Relaxed surfaces of HfBa2S4 (I4/mmm)

Miller indices refer to the conventional cell with roughly a = 4.8 Å, c = 15.8 Å. A slab's termination, or an adsorbate's site, needn't be the most stable one. Unless it was free, the lattice is the bulk crystal's, which may come from another functional.

A (001) slab (4 Ba, 2 Hf and 8 S atoms), relaxed in r2SCAN+rVV10:
14
Lattice="4.9241 0 0 0 4.9241 0 0 0 28.7838" pbc="T T F"
S 0 0 7.874
Ba 2.462 2.462 8.288
Hf 0 0 10.389
S 2.462 0 10.451
S 0 2.462 10.451
Ba 2.462 2.462 12.728
S 0 0 12.997
S 2.462 2.462 15.787
Ba 0 0 16.056
S 2.462 0 18.333
S 0 2.462 18.333
Hf 2.462 2.462 18.395
Ba 0 0 20.496
S 2.462 2.462 20.91

A (110) slab (8 Ba, 4 Hf and 16 S atoms), relaxed in r2SCAN+rVV10:
28
Lattice="6.9637 0 0 -3.4819 7.8677 0 0 0 29.7274" pbc="T T F"
S 2.151 0 8.152
Hf 0.306 0 9.618
S -0.189 2.454 9.699
S 3.293 5.413 9.699
Ba 3.403 2.328 9.86
Ba -0.079 5.54 9.86
S 5.071 0 11.168
S 1.593 0 11.608
Hf 3.604 0 13.092
Ba -0.034 2.234 13.149
S 3.453 2.564 13.144
S -0.029 5.304 13.144
Ba 3.448 5.634 13.149
S 5.347 0 14.774
S 1.865 0 14.953
Hf 0.122 0 16.636
Ba 3.448 2.234 16.578
S -0.029 2.564 16.583
S 3.453 5.304 16.583
Ba -0.034 5.634 16.578
S 5.075 0 18.12
S 1.589 0 18.559
Ba -0.079 2.328 19.868
Ba 3.403 5.54 19.868
S 3.293 2.454 20.029
S -0.189 5.413 20.029
Hf 3.788 0 20.109
S 5.633 0 21.575

A (213) slab (24 Ba, 12 Hf and 48 S atoms), relaxed in r2SCAN+rVV10:
84
Lattice="11.0106 0 0 -2.2021 17.066 0 0 0 28.0326" pbc="T T F"
S 8.03 1.408 7.503
S 7.027 9.545 7.491
S 9.03 14.499 8.466
S 0.883 0.982 8.799
Ba 0.708 15.491 8.887
S -0.12 9.11 9.002
Ba 8.935 11.692 9.016
Hf 6.557 0.748 9.149
Ba 2.245 7.071 9.225
Hf 5.563 9.25 9.224
Ba 9.878 3.197 9.265
S 4.338 1.669 9.37
S 3.299 10.084 9.382
S 4.304 15.561 9.899
S 5.425 7.046 10.135
S 1.913 4.258 10.164
S 1.095 12.68 10.207
Ba 7.759 16.166 10.507
Hf 2.133 1.757 10.647
Hf 1.105 10.286 10.738
S 6.602 10.481 10.942
S 7.603 1.813 10.984
Ba 8.829 7.9 11.072
Ba 4.294 12.789 11.248
Ba 5.417 4.203 11.286
S 0.168 16.51 11.823
S 8.828 4.925 11.918
S -0.002 2.023 12.04
S 1.325 7.946 12.014
S -1.04 10.681 12.049
S 7.703 13.546 12.212
Ba 5.457 0.075 12.876
S 3.294 2.573 12.859
S 2.287 11.003 12.941
Ba 4.429 8.637 13.001
Hf 8.868 2.533 13.079
Hf 7.799 11.235 13.091
Ba -0.012 13.625 13.135
Ba 1.031 5.018 13.159
S 7.666 8.737 13.911
S 8.715 0.221 14.034
S 6.594 3.027 13.986
S 5.517 11.473 14.046
S 3.396 14.279 13.999
S 4.446 5.763 14.122
Ba 1.113 0.875 14.898
Hf 4.313 3.265 14.942
Ba 0.071 9.482 14.873
Ba 7.682 5.864 15.032
Hf 3.243 11.967 14.953
S 9.824 3.498 15.091
S 8.817 11.927 15.174
Ba 6.655 14.426 15.157
S 4.408 0.954 15.821
S 2.141 3.819 15.984
S -0.224 6.554 16.018
S 1.103 12.478 15.992
S 3.283 9.575 16.115
S -1.269 15.056 16.209
Ba 6.694 10.297 16.747
Ba 7.818 1.712 16.785
Ba 3.282 6.601 16.96
S 4.509 12.687 17.048
S 5.509 4.019 17.09
Hf -0.003 4.214 17.294
Hf -1.032 12.743 17.386
Ba 2.151 15.4 17.526
S 0.006 1.82 17.825
S 6.687 7.454 17.898
S -0.812 10.242 17.869
S 5.605 16.005 18.133
S 8.813 4.416 18.65
S 7.774 12.831 18.663
Hf 6.549 5.25 18.808
Ba 9.867 7.429 18.807
Ba 2.234 11.303 18.767
Hf 5.554 13.752 18.884
Ba 3.177 2.808 19.017
S 1.221 5.391 19.031
Ba -1.809 16.075 19.145
S 0.218 13.518 19.234
S 3.081 0.001 19.567
S 5.085 4.956 20.541
S 4.082 13.093 20.53

A (100) slab (10 Ba, 5 Hf and 20 S atoms), relaxed in r2SCAN+rVV10:
35
Lattice="4.9241 0 0 0 15.7355 0 0 0 25.6482" pbc="T T F"
S 2.462 0 7.605
S 2.462 7.868 7.766
Hf 0 0 7.997
S 0 2.53 8.157
S 0 13.206 8.157
Ba 0 5.552 8.263
Ba 0 10.183 8.263
Ba 2.462 2.195 10.303
Hf 2.462 7.868 10.259
Ba 2.462 13.541 10.303
S 0 0 10.372
S 2.462 5.311 10.353
S 0 7.868 10.425
S 2.462 10.425 10.353
Hf 0 0 12.824
S 2.462 0 12.824
S 0 2.566 12.824
Ba 0 5.636 12.824
S 2.462 7.868 12.824
Ba 0 10.1 12.824
S 0 13.17 12.824
S 0 7.868 15.223
S 0 0 15.276
Ba 2.462 2.195 15.345
S 2.462 5.311 15.295
S 2.462 10.425 15.295
Ba 2.462 13.541 15.345
Hf 2.462 7.868 15.389
Ba 0 5.552 17.386
Ba 0 10.183 17.386
S 0 2.53 17.492
S 0 13.206 17.492
Hf 0 0 17.651
S 2.462 7.868 17.883
S 2.462 0 18.043

A (312) slab (14 Ba, 7 Hf and 28 S atoms), relaxed in r2SCAN+rVV10 with the first 19 atoms held:
49
Lattice="8.6038 0 0 2.9674 14.5155 0 0 0 26.555" pbc="T T F"
Hf 2.967 11.175 11.452
Ba 7.831 4.711 11.886
S 5.307 12.083 11.948
S 6.49 1.685 12.215
S 3.672 8.943 12.215
S 2.037 5.802 12.483
Ba 8.117 13.174 12.545
Hf 4.377 6.711 12.979
Ba 0.636 0.247 13.413
S 6.716 7.619 13.476
S 5.081 4.479 13.743
S 10.867 11.736 13.743
S 3.446 1.338 14.01
Ba 9.526 8.71 14.072
Hf 5.786 2.247 14.507
Ba 5.013 10.298 14.941
S 8.125 3.155 15.003
S 6.49 0.014 15.27
S 3.672 7.272 15.27
S 4.671 6.874 7.281
Hf 6.115 5.667 8.602
S 6.314 3.235 8.795
S 8.13 6.733 9.248
S 3.896 10.591 9.2
Ba 4.935 13.553 9.238
Ba 2.461 7.819 9.452
S 4.707 0.255 9.724
Hf 7.007 1.145 9.985
S 0.809 1.898 10.324
S 10.751 13.387 10.528
Ba 6.432 9.187 10.552
S 4.919 5.983 10.651
Ba 3.661 2.998 11.077
S 9.252 10.163 11.151
S 7.849 11.4 15.484
Ba 2.431 4.342 15.559
Hf 10.252 12.298 16.224
Ba 6.365 5.879 16.478
S 3.87 13.508 16.458
Ba 6.815 14.212 16.731
S 5.074 2.698 16.877
S 2.393 10.142 17.02
S 9.228 7.189 17.093
Hf 3.118 7.675 17.535
Ba 7.697 1.255 17.668
S 5.38 8.7 17.828
Ba 8.124 9.891 18.178
S 3.618 5.544 18.346
S 9.239 13.045 18.366

A (211) slab (20 Ba, 10 Hf and 40 S atoms), relaxed in r2SCAN+rVV10 with the first 24 atoms held:
70
Lattice="11.0106 0 0 -4.4042 15.8888 0 0 0 26.7043" pbc="T T F"
S -1.101 5.716 11.526
S 2.202 13.661 11.526
Ba 9.91 2.673 11.952
Ba 2.202 10.617 11.952
S 4.404 0.458 12.262
S 7.707 8.402 12.262
Ba 2.202 6.187 12.572
Ba 5.505 14.132 12.572
S 2.202 3.144 12.998
S 5.505 11.088 12.998
Hf 2.202 0.61 13.352
S 7.707 0.61 13.352
S 0 8.555 13.352
Hf 5.505 8.555 13.352
S 5.505 6.021 13.707
S -2.202 13.966 13.707
Ba 5.505 2.978 14.133
Ba -2.202 10.922 14.133
S 0 0.763 14.443
S 3.303 8.707 14.443
Ba 8.808 6.492 14.753
Ba 1.101 14.437 14.753
S 8.808 3.449 15.179
S 1.101 11.393 15.179
S -2.227 15.705 7.86
S 3.895 10.251 8.254
S 3.333 5.763 8.498
Ba 0.014 5.621 8.617
Ba 3.382 13.538 8.681
S 1.073 15.74 8.926
S 0.211 2.651 8.974
S 8.645 7.823 8.97
Hf 0.208 0.136 9.056
Hf 3.272 8.088 9.056
S 6.381 13.484 9.429
Ba 3.379 2.255 9.613
S 8.807 0.328 9.899
S 1.103 8.274 9.929
Ba 6.712 10.437 9.922
Ba -1.107 13.953 10.396
Ba 6.769 5.876 10.638
S -1.204 10.866 10.924
Hf 6.615 0.415 10.975
S 6.384 2.922 10.992
S 4.51 8.13 11.058
Hf -1.183 8.387 11.05
S 1.095 0.258 11.248
S 6.613 8.908 15.456
S 3.198 1.035 15.646
Hf 8.891 0.778 15.654
S 1.323 6.243 15.713
Hf 1.093 8.751 15.73
S 4.507 14.188 15.78
Ba 0.938 3.29 16.066
Ba 4.41 11.101 16.308
S 6.605 0.891 16.776
S -1.1 8.837 16.805
Ba -3.409 14.617 16.782
Ba 4.329 6.91 17.092
S -3.078 11.57 17.275
Hf 4.435 1.077 17.649
Hf 7.499 9.029 17.648
S 10.073 1.342 17.735
S 7.497 6.514 17.73
S 2.23 9.314 17.778
Ba -0.078 11.516 18.024
Ba 7.693 3.544 18.088
S 4.374 3.402 18.207
S -0.592 14.803 18.45
S 5.531 9.349 18.845

A (112) slab (8 Ba, 4 Hf and 16 S atoms), relaxed in r2SCAN+rVV10:
28
Lattice="6.9637 0 0 0 8.6038 0 0 0 28.536" pbc="T T F"
S 2.248 0.683 8.156
S 6.675 6.544 8.447
Ba 3.489 6.538 8.787
Hf 0.327 0.077 9.426
S 6.73 2.278 10.492
Ba 3.445 1.979 10.723
S 5.124 7.995 10.975
S 1.614 7.832 11.251
S 3.392 4.887 11.603
Ba 6.882 5.157 11.634
Hf 3.578 7.225 12.685
Ba 6.911 0.621 13.551
S 3.433 0.927 13.787
S 5.346 6.495 14.159
S 1.865 6.486 14.377
S 6.915 3.45 14.749
Ba 3.429 3.755 14.985
Hf 0.096 5.755 15.851
Ba 3.4 7.824 16.902
S 6.874 8.093 16.933
S 5.096 5.148 17.285
S 1.642 4.985 17.56
Ba 6.927 2.397 17.813
S 3.248 2.099 18.044
Hf 3.809 4.3 19.109
Ba 0.008 6.442 19.749
S 3.193 6.436 20.089
S 5.73 3.693 20.38

A (101) slab (12 Ba, 6 Hf and 24 S atoms), relaxed in r2SCAN+rVV10 with the first 16 atoms held:
42
Lattice="8.6038 0 0 2.8182 9.4364 0 0 0 29.8981" pbc="T T F"
S 7.899 0.21 12.599
S 9.308 4.929 12.599
Ba 2.045 1.959 13.267
Ba 3.454 6.677 13.267
S 4.855 1.119 14.185
S 6.265 5.838 14.185
Hf 7.195 0.421 14.949
S 7.899 2.78 14.949
Hf 8.604 5.139 14.949
S 9.308 7.498 14.949
S 2.339 4.44 15.713
S 3.748 9.159 15.713
Ba 5.149 3.601 16.631
Ba 6.559 8.319 16.631
S 6.49 0.631 17.299
S 7.899 5.349 17.299
S 3.725 9.146 7.857
Ba 3.28 1.34 8.977
Ba 4.84 6.507 9.007
S 7.593 5.473 9.637
S 6.106 0.701 9.712
Hf 8.445 0.037 9.987
S 9.259 2.402 10.192
S 10.691 7.049 10.223
Hf 9.799 4.782 10.323
S 3.679 4.022 10.576
S 5.107 8.763 11.155
Ba 6.523 3.111 11.874
Ba 7.99 7.955 11.978
Ba 10.627 7.041 17.92
Ba 9.276 2.449 18.024
S 4.906 6.233 18.743
S 3.515 1.537 19.322
Hf 6 0.778 19.575
S 6.54 3.158 19.706
S 7.925 7.947 19.675
Hf 7.354 5.523 19.911
S 9.692 4.859 20.186
S 8.206 0.087 20.262
Ba 3.914 4.22 20.921
Ba 5.173 8.489 20.891
S 6.288 5.85 22.041

A (301) slab (28 Ba, 14 Hf and 56 S atoms), relaxed in r2SCAN+rVV10 with the first 36 atoms held:
98
Lattice="9.8482 0 0 -2.462 23.7313 0 0 0 27.2275" pbc="T T F"
S 0 13.106 11.716
S 4.924 13.106 11.716
Hf 0 15.651 11.981
S 2.462 15.651 11.981
Hf 4.924 15.651 11.981
S 7.386 15.651 11.981
S 0 18.195 12.247
S 4.924 18.195 12.247
Ba 0 21.251 12.565
Ba 4.924 21.251 12.565
S 2.462 23.476 12.798
S 7.386 23.476 12.798
Ba 2.462 1.969 13.03
Ba 7.386 1.969 13.03
S 2.462 5.026 13.348
S 7.386 5.026 13.348
S 0 7.57 13.614
Hf 2.462 7.57 13.614
S 4.924 7.57 13.614
Hf 7.386 7.57 13.614
S 2.462 10.114 13.879
S 7.386 10.114 13.879
Ba 2.462 13.171 14.198
Ba 7.386 13.171 14.198
S 0 15.395 14.43
S 4.924 15.395 14.43
Ba 2.462 17.62 14.662
Ba 7.386 17.62 14.662
S 2.462 20.676 14.981
S 7.386 20.676 14.981
S 0 23.22 15.246
Hf 2.462 23.22 15.246
S 4.924 23.22 15.246
Hf 7.386 23.22 15.246
S 0 2.033 15.512
S 4.924 2.033 15.512
S 0.001 0.53 7.833
S 4.924 8.102 8.428
S 0 8.171 8.422
Ba 2.22 2.57 8.614
Ba 7.629 2.57 8.613
S 2.414 5.573 8.716
S 7.434 5.574 8.716
Hf 2.455 8.091 8.818
Hf 7.394 8.092 8.818
S 2.474 10.587 9.251
S 7.373 10.588 9.251
S 4.92 15.914 9.425
S 0.004 15.912 9.453
Ba 2.479 13.571 9.647
Ba 7.369 13.575 9.646
Ba 2.477 18.053 10.071
Ba 7.371 18.077 10.073
Hf 7.387 23.528 10.118
S 4.925 2.392 10.239
S 2.459 21.093 10.283
S 7.39 21.074 10.348
S 0.037 23.688 10.292
S 4.887 23.685 10.29
Hf 2.462 23.523 10.451
S 0 2.516 10.807
Ba 4.924 5.612 10.798
Ba 0 5.645 10.942
S 2.473 7.828 11.178
S 7.375 7.828 11.178
Ba 0 10.01 11.334
Ba 4.924 10.016 11.339
Ba 0 5.124 15.889
Ba 4.924 5.13 15.893
S 2.451 7.312 16.049
S 7.397 7.311 16.049
Ba 4.924 9.494 16.285
Ba 0 9.528 16.43
S 4.924 12.623 16.42
Hf 0 15.348 16.777
S 2.425 15.183 16.935
S 7.423 15.186 16.938
S 0.003 17.778 16.945
S 4.921 17.797 16.88
S -0.001 12.748 16.989
Hf 4.924 15.343 17.109
Ba -0.015 20.818 17.157
Ba 4.939 20.794 17.154
Ba 2.446 1.568 17.581
Ba 7.403 1.565 17.581
S 2.458 22.959 17.774
S 7.391 22.957 17.803
S 2.45 4.553 17.977
S 7.399 4.552 17.976
Hf 2.469 7.049 18.41
Hf 7.379 7.048 18.41
S 2.51 9.566 18.511
S 7.339 9.566 18.511
Ba 2.704 12.57 18.614
Ba 7.144 12.57 18.614
S 0 7.037 18.8
S 4.924 6.969 18.806
S 4.923 14.61 19.395

A (310) slab (14 Ba, 7 Hf and 28 S atoms), relaxed in r2SCAN+rVV10 with the first 19 atoms held:
49
Lattice="11.0688 0 0 0.116 11.0682 0 0 0 26.6999" pbc="T T F"
Ba 2.685 0.466 11.793
S 4.869 2.628 11.793
Hf 6.688 4.427 11.793
S 8.506 6.227 11.793
Ba 10.69 8.388 11.793
S 8.331 2.767 12.571
S 2.854 8.301 12.571
Hf 9.974 1.107 13.35
S 0.723 2.906 13.35
Ba 2.907 5.068 13.35
Ba 6.087 8.214 13.35
S 8.271 10.376 13.35
S 6.14 4.981 14.129
S 0.664 10.515 14.129
Ba 6.193 1.747 14.907
Ba 9.373 4.894 14.907
S 0.488 7.055 14.907
Hf 2.307 8.855 14.907
S 4.125 10.654 14.907
S 9.47 1.616 7.88
Hf 10.988 0.081 8.783
S 1.79 1.766 9.037
S 9.4 9.297 9.037
S 1.839 9.328 9.144
Ba 3.932 3.826 9.152
Ba 7.318 7.177 9.152
S 7.158 3.952 9.368
Ba 7.408 0.641 10.174
Ba 10.467 3.667 10.174
S 1.75 5.853 10.213
S 5.314 9.38 10.213
Hf 3.293 7.857 10.299
S 5.015 6.117 10.952
S 10.573 0.501 11.105
S 3.979 7.165 15.514
S 9.479 1.607 15.725
Ba 1.651 1.526 16.275
S 3.744 3.772 16.284
S 7.374 7.364 16.284
Ba 9.641 9.434 16.275
Hf 5.57 5.556 16.66
S 1.786 9.381 17.309
S 7.273 3.836 17.355
Ba 1.915 5.977 17.668
Ba 5.188 9.216 17.668
Hf 8.877 2.215 17.926
S 7.797 0.118 18.369
S 10.985 3.273 18.369
S 4.754 6.381 18.75

A (314) slab (16 Ba, 8 Hf and 32 S atoms), relaxed in r2SCAN+rVV10 with the first 22 atoms held:
56
Lattice="8.6038 0 0 2.8182 15.3142 0 0 0 27.8178" pbc="T T F"
Hf 5.786 3.685 11.737
S 4.855 14.939 12.244
Ba 3.74 7.228 12.362
S 5.081 1.44 12.461
S 6.49 9.097 12.461
Ba 9.24 10.966 12.56
S 8.125 3.255 12.679
Hf 7.195 14.509 13.185
S 3.446 10.449 13.691
Ba 2.331 2.738 13.81
S 5.081 4.606 13.909
S 6.49 12.264 13.909
Ba 7.831 6.475 14.008
S 9.534 14.078 14.126
Hf 5.786 10.018 14.633
S 2.037 5.958 15.139
Ba 3.74 13.561 15.257
S 3.672 0.116 15.357
S 5.081 7.773 15.357
Ba 6.422 1.985 15.456
S 8.125 9.588 15.574
Hf 4.377 5.528 16.081
S 7.994 6.96 8.152
S 6.26 13.353 8.237
S 9.517 14.932 8.25
Ba 5.285 5.456 8.422
Ba 1.84 9.125 8.658
Hf 8.536 12.891 8.889
S 7.715 10.417 9.268
S 4.677 8.322 9.425
Ba 4.04 0.799 9.5
S 6.606 2.907 9.49
S 10.768 11.894 9.823
Ba 9.095 4.809 10.138
Hf 7.13 8.235 10.113
S 3.429 4.08 10.656
Ba 5.132 11.768 10.795
S 8.004 13.534 11.124
Ba 7.775 0.113 11.179
S 6.435 6.007 11.191
S 9.481 7.798 11.29
Ba 2.375 9.037 16.432
S 0.812 1.626 16.534
Ba 7.901 12.936 16.84
S 6.836 5.321 16.871
S 5.274 10.982 16.896
S 3.786 3.283 16.959
Hf 3.163 0.933 17.51
Ba 1.058 4.533 17.709
S 10.583 11.889 17.77
S 5.395 0.494 18.164
S 3.477 6.605 18.175
Ba 6.05 8.243 18.307
S 5.063 14.168 18.564
Hf 4.125 11.937 18.759
S 4.638 10.254 20.256

A (111) slab (14 Ba, 7 Hf and 28 S atoms), relaxed in r2SCAN+rVV10 with the first 21 atoms held:
49
Lattice="6.9637 0 0 -3.4819 16.1161 0 0 0 29.3985" pbc="T T F"
S 0 12.866 12.447
Ba 3.482 13.18 12.516
S 1.741 7.306 12.999
S 5.223 7.306 12.999
Hf 0 15.364 12.999
Ba 0 1.431 13.483
S 3.482 1.745 13.552
S 0 4.432 14.147
Ba 3.482 4.746 14.216
Hf 0 6.93 14.699
S -1.741 14.988 14.699
S 1.741 14.988 14.699
Ba 3.482 9.113 15.182
S 0 9.427 15.252
S 3.482 12.114 15.846
Ba 0 12.428 15.916
S 1.741 6.554 16.399
S 5.223 6.554 16.399
Hf 3.482 14.612 16.399
Ba 3.482 0.679 16.882
S 0 0.993 16.952
S 2.224 0.413 8.167
S 3.169 13.913 8.953
Ba 0.03 13.973 9.322
Hf 0.295 0.068 9.516
S -1.314 8.093 9.752
S -0.199 2.453 10.2
Ba 3.454 2.272 10.331
S 3.251 5.368 10.696
Ba 0.01 5.443 10.969
Hf 3.794 7.754 11.174
S 1.613 15.826 11.203
S -1.888 15.679 11.449
S 3.268 10.105 11.818
Ba 0.052 9.814 12.049
Ba 0.055 4.046 17.35
S 3.272 3.754 17.579
S 1.595 14.297 17.95
Hf 3.796 6.106 18.225
S -1.868 14.149 18.195
Ba 0.011 8.417 18.429
S 3.252 8.492 18.7
Ba 3.457 11.588 19.069
S -0.197 11.407 19.2
S 5.652 5.767 19.647
Hf 0.296 13.792 19.883
Ba -3.451 16.003 20.076
S -0.313 16.063 20.446
S 2.225 13.447 21.232
